Relaxed structures: P42/mnm MgF2(110) on Fm-3m PbS(110)

4 cells of MgF2(110) on 3 of PbS(110), with [001] along [001]; the film is strained by −1.8% and −2.8% in the plane and +0.9% along its normal. The learned potential PET-MAD placed the film on the substrate, for up to three pairs of terminations. DFT then relaxed up to 6 Å on each side of the interface, with the rest of the substrate held and the rest of the film rigid, and the same atoms of each slab alone.

The interface (96 F, 48 Mg, 33 Pb and 33 S atoms), relaxed in r2SCAN+rVV10:
210
Lattice="0 5.9444 0 -12.6099 0 0 0 0 56" pbc="T T F"
Pb -12.608 0.223 6.971
Pb -8.405 0.223 6.971
Pb -4.202 0.223 6.971
S -8.409 2.885 7.046
S -4.206 2.885 7.046
S -0.003 2.885 7.046
S -10.508 0.034 8.821
S -6.305 0.034 8.821
S -2.101 0.034 8.821
Pb -10.51 3.016 8.889
Pb -6.307 3.016 8.889
Pb -2.104 3.016 8.889
Pb -8.408 0.081 11.191
Pb -4.205 0.081 11.191
Pb -0.002 0.081 11.191
S -12.608 2.871 11.219
S -8.404 2.871 11.219
S -4.201 2.871 11.219
S -10.508 0 13.214
S -6.305 0 13.214
S -2.102 0 13.214
Pb -10.508 2.972 13.214
Pb -6.305 2.972 13.214
Pb -2.102 2.972 13.214
Pb -8.407 0 15.316
Pb -4.203 0 15.316
Pb 0 0 15.316
S -8.407 2.972 15.316
S -4.203 2.972 15.316
S 0 2.972 15.316
S -10.508 0 17.418
S -6.305 0 17.418
S -2.102 0 17.418
Pb -10.508 2.972 17.418
Pb -6.305 2.972 17.418
Pb -2.102 2.972 17.418
Pb -8.407 0 19.519
Pb -4.203 0 19.519
Pb 0 0 19.519
S -8.407 2.972 19.519
S -4.203 2.972 19.519
S 0 2.972 19.519
S -10.508 0 21.621
S -6.305 0 21.621
S -2.102 0 21.621
Pb -10.508 2.972 21.621
Pb -6.305 2.972 21.621
Pb -2.102 2.972 21.621
Pb -8.402 0.072 23.602
S -4.334 2.873 23.633
Pb -12.606 0.073 23.67
Pb -4.208 0.075 23.67
S -12.432 2.893 23.686
S -8.413 2.88 23.655
Pb -2.107 3.118 25.706
S -2.082 0.188 25.772
S -6.341 0.054 26.031
S -10.506 0.075 26.051
Pb -10.551 2.994 26.07
Pb -6.322 2.984 26.103
S -4.053 3.21 27.599
S -0.176 3.203 27.647
Pb -4.164 5.939 27.769
Pb -0.043 5.927 27.8
Pb -8.418 0.001 27.899
S -8.32 2.571 28.369
F -11.372 5.009 29.949
F -11.369 1.907 29.993
F -5.214 1.897 30.016
F -5.212 5.011 29.979
Mg -8.27 2.038 31.027
F -3.173 0.484 31.093
F -0.761 0.483 31.13
Mg -5.129 3.449 31.097
Mg -11.416 3.454 31.085
F -3.177 3.475 31.104
Mg -11.4 0.496 31.244
F -9.472 0.494 31.183
F -7.072 0.499 31.242
F -0.754 3.478 31.156
Mg -5.144 0.494 31.27
Mg -1.967 1.987 31.336
F -9.507 3.519 31.28
F -7.038 3.517 31.303
Mg -1.971 4.946 31.396
Mg -8.273 4.968 31.455
F -11.473 4.941 32.547
F -11.487 1.997 32.56
F -5.027 2.001 32.572
F -5.041 4.933 32.559
F -8.281 1.988 33.22
F -1.978 1.985 33.262
F -8.283 4.97 33.334
F -1.98 4.961 33.291
F -6.361 0.502 34.538
Mg -11.424 1.991 34.535
Mg -5.119 1.991 34.543
Mg -11.422 4.956 34.538
Mg -5.12 4.955 34.545
F -10.184 0.503 34.55
Mg -8.273 0.529 34.574
F -3.866 0.5 34.573
Mg -1.968 0.505 34.609
F -0.07 0.5 34.557
F -10.181 3.473 34.565
Mg -8.274 3.453 34.566
F -6.366 3.472 34.556
F -3.863 3.474 34.589
Mg -1.968 3.47 34.607
F -0.073 3.475 34.569
F -8.27 1.989 35.875
F -1.965 1.989 35.875
F -8.27 4.961 35.875
F -1.965 4.961 35.875
F -11.422 1.989 36.548
F -5.117 1.989 36.548
F -11.422 4.961 36.548
F -5.117 4.961 36.548
Mg -11.422 0.503 37.847
F -9.517 0.506 37.848
F -7.022 0.501 37.846
Mg -5.117 0.503 37.847
F -3.212 0.506 37.848
F -0.717 0.501 37.846
Mg -8.269 1.99 37.847
Mg -1.964 1.99 37.847
Mg -11.422 3.475 37.847
F -9.517 3.478 37.848
F -7.022 3.473 37.846
Mg -5.117 3.475 37.847
F -3.212 3.478 37.848
F -0.717 3.473 37.846
Mg -8.269 4.962 37.847
Mg -1.964 4.962 37.847
F -11.423 1.989 39.146
F -5.118 1.989 39.146
F -11.423 4.961 39.146
F -5.118 4.961 39.146
F -8.269 1.989 39.819
F -1.964 1.989 39.819
F -8.269 4.961 39.819
F -1.964 4.961 39.819
F -10.174 0.501 41.117
Mg -8.269 0.503 41.118
F -6.364 0.506 41.119
F -3.869 0.501 41.117
Mg -1.964 0.503 41.118
F -0.059 0.506 41.119
Mg -11.421 1.99 41.118
Mg -5.116 1.99 41.118
F -10.174 3.473 41.117
Mg -8.269 3.475 41.118
F -6.364 3.478 41.119
F -3.869 3.473 41.117
Mg -1.964 3.475 41.118
F -0.059 3.478 41.119
Mg -11.421 4.962 41.118
Mg -5.116 4.962 41.118
F -8.27 1.989 42.417
F -1.965 1.989 42.417
F -8.27 4.961 42.417
F -1.965 4.961 42.417
F -11.422 1.989 43.09
F -5.117 1.989 43.09
F -11.422 4.961 43.09
F -5.117 4.961 43.09
Mg -11.422 0.503 44.351
F -9.521 0.502 44.405
F -7.018 0.503 44.406
Mg -5.117 0.503 44.351
F -3.216 0.502 44.405
F -0.713 0.503 44.406
Mg -8.27 1.989 44.448
Mg -1.965 1.989 44.448
Mg -11.422 3.475 44.351
F -9.521 3.475 44.405
F -7.018 3.475 44.406
Mg -5.117 3.475 44.351
F -3.216 3.475 44.405
F -0.713 3.475 44.406
Mg -8.27 4.961 44.448
Mg -1.965 4.961 44.448
F -11.418 1.989 45.664
F -5.113 1.989 45.664
F -11.418 4.961 45.664
F -5.113 4.961 45.664
F -8.272 1.99 46.432
F -1.967 1.99 46.432
F -8.272 4.962 46.432
F -1.967 4.962 46.432
Mg -11.421 1.99 47.564
Mg -5.116 1.99 47.564
Mg -11.421 4.962 47.564
Mg -5.116 4.962 47.564
F -10.219 0.504 47.806
F -6.319 0.503 47.791
F -3.913 0.504 47.806
F -0.014 0.503 47.791
F -10.219 3.476 47.806
F -6.319 3.475 47.791
F -3.913 3.476 47.806
F -0.014 3.475 47.791
Mg -8.268 0.506 47.859
Mg -1.963 0.506 47.859
Mg -8.268 3.478 47.859
Mg -1.963 3.478 47.859
F -8.267 1.991 49.03
F -1.962 1.991 49.03
F -8.267 4.963 49.03
F -1.962 4.963 49.03

The strained slab of P42/mnm MgF2(110) alone (96 F and 48 Mg atoms), relaxed in r2SCAN+rVV10:
144
Lattice="0 5.9444 0 -12.6099 0 0 0 0 33.6" pbc="T T F"
F -11.296 1.991 7.258
F -4.994 1.991 7.256
F -11.3 4.963 7.257
F -4.997 4.963 7.256
F -7.093 0.505 8.335
F -0.788 0.505 8.335
F -7.093 3.476 8.335
F -0.788 3.476 8.335
Mg -11.432 0.505 8.407
Mg -5.128 0.504 8.406
Mg -11.432 3.477 8.407
Mg -5.128 3.477 8.406
F -3.188 0.504 8.648
F -3.188 3.477 8.648
F -9.493 0.504 8.651
Mg -8.275 1.99 8.702
Mg -1.97 1.991 8.701
F -9.493 3.477 8.652
Mg -8.274 4.963 8.702
Mg -1.968 4.963 8.702
F -11.538 1.99 9.841
F -5.231 1.99 9.841
F -11.54 4.963 9.842
F -5.233 4.963 9.841
F -8.188 1.99 10.611
F -1.883 1.99 10.611
F -8.187 4.962 10.611
F -1.882 4.962 10.611
F -10.153 0.504 11.818
F -3.849 0.504 11.819
Mg -11.417 1.99 11.822
Mg -5.112 1.99 11.822
F -10.153 3.476 11.818
F -3.849 3.476 11.819
Mg -11.417 4.962 11.822
Mg -5.112 4.962 11.822
Mg -8.249 0.504 11.92
F -6.349 0.504 11.921
Mg -1.944 0.504 11.92
F -0.045 0.504 11.921
Mg -8.249 3.476 11.92
F -6.349 3.476 11.921
Mg -1.944 3.476 11.92
F -0.045 3.476 11.921
F -8.265 1.99 13.187
F -1.96 1.99 13.187
F -8.265 4.962 13.187
F -1.96 4.962 13.187
F -11.417 1.99 13.86
F -5.112 1.99 13.86
F -11.417 4.962 13.86
F -5.112 4.962 13.86
Mg -11.417 0.504 15.159
F -9.512 0.507 15.16
F -7.017 0.502 15.158
Mg -5.112 0.504 15.159
F -3.207 0.507 15.16
F -0.712 0.502 15.158
Mg -8.264 1.991 15.159
Mg -1.959 1.991 15.159
Mg -11.417 3.477 15.159
F -9.512 3.48 15.16
F -7.017 3.474 15.158
Mg -5.112 3.477 15.159
F -3.207 3.48 15.16
F -0.712 3.474 15.158
Mg -8.264 4.963 15.159
Mg -1.959 4.963 15.159
F -11.418 1.99 16.458
F -5.113 1.99 16.458
F -11.418 4.962 16.458
F -5.113 4.962 16.458
F -8.264 1.99 17.131
F -1.959 1.99 17.131
F -8.264 4.962 17.131
F -1.959 4.962 17.131
F -10.169 0.502 18.429
Mg -8.264 0.504 18.43
F -6.359 0.507 18.431
F -3.864 0.502 18.429
Mg -1.959 0.504 18.43
F -0.054 0.507 18.431
Mg -11.416 1.991 18.43
Mg -5.112 1.991 18.43
F -10.169 3.474 18.429
Mg -8.264 3.477 18.43
F -6.359 3.48 18.431
F -3.864 3.474 18.429
Mg -1.959 3.477 18.43
F -0.054 3.48 18.431
Mg -11.416 4.963 18.43
Mg -5.112 4.963 18.43
F -8.265 1.99 19.729
F -1.96 1.99 19.729
F -8.265 4.962 19.729
F -1.96 4.962 19.729
F -11.417 1.99 20.402
F -5.112 1.99 20.402
F -11.417 4.962 20.402
F -5.112 4.962 20.402
Mg -11.417 0.504 21.663
F -9.516 0.503 21.717
F -7.013 0.504 21.718
Mg -5.112 0.504 21.663
F -3.211 0.503 21.717
F -0.708 0.504 21.718
Mg -11.417 3.477 21.663
F -9.516 3.476 21.717
F -7.013 3.476 21.718
Mg -5.112 3.477 21.663
F -3.211 3.476 21.717
F -0.708 3.476 21.718
Mg -8.265 1.99 21.76
Mg -1.96 1.99 21.76
Mg -8.265 4.962 21.76
Mg -1.96 4.962 21.76
F -11.414 1.99 22.976
F -5.109 1.99 22.976
F -11.414 4.962 22.976
F -5.109 4.962 22.976
F -8.267 1.991 23.744
F -1.962 1.991 23.744
F -8.267 4.963 23.744
F -1.962 4.963 23.744
Mg -11.416 1.991 24.876
Mg -5.111 1.991 24.876
Mg -11.416 4.963 24.876
Mg -5.111 4.963 24.876
F -10.214 0.505 25.118
F -6.314 0.504 25.102
F -3.909 0.505 25.118
F -0.009 0.504 25.102
F -10.214 3.477 25.118
F -6.314 3.476 25.102
F -3.909 3.477 25.118
F -0.009 3.476 25.102
Mg -8.263 0.507 25.171
Mg -1.958 0.507 25.171
Mg -8.263 3.479 25.171
Mg -1.958 3.479 25.171
F -8.262 1.992 26.342
F -1.958 1.992 26.342
F -8.262 4.965 26.342
F -1.958 4.965 26.342
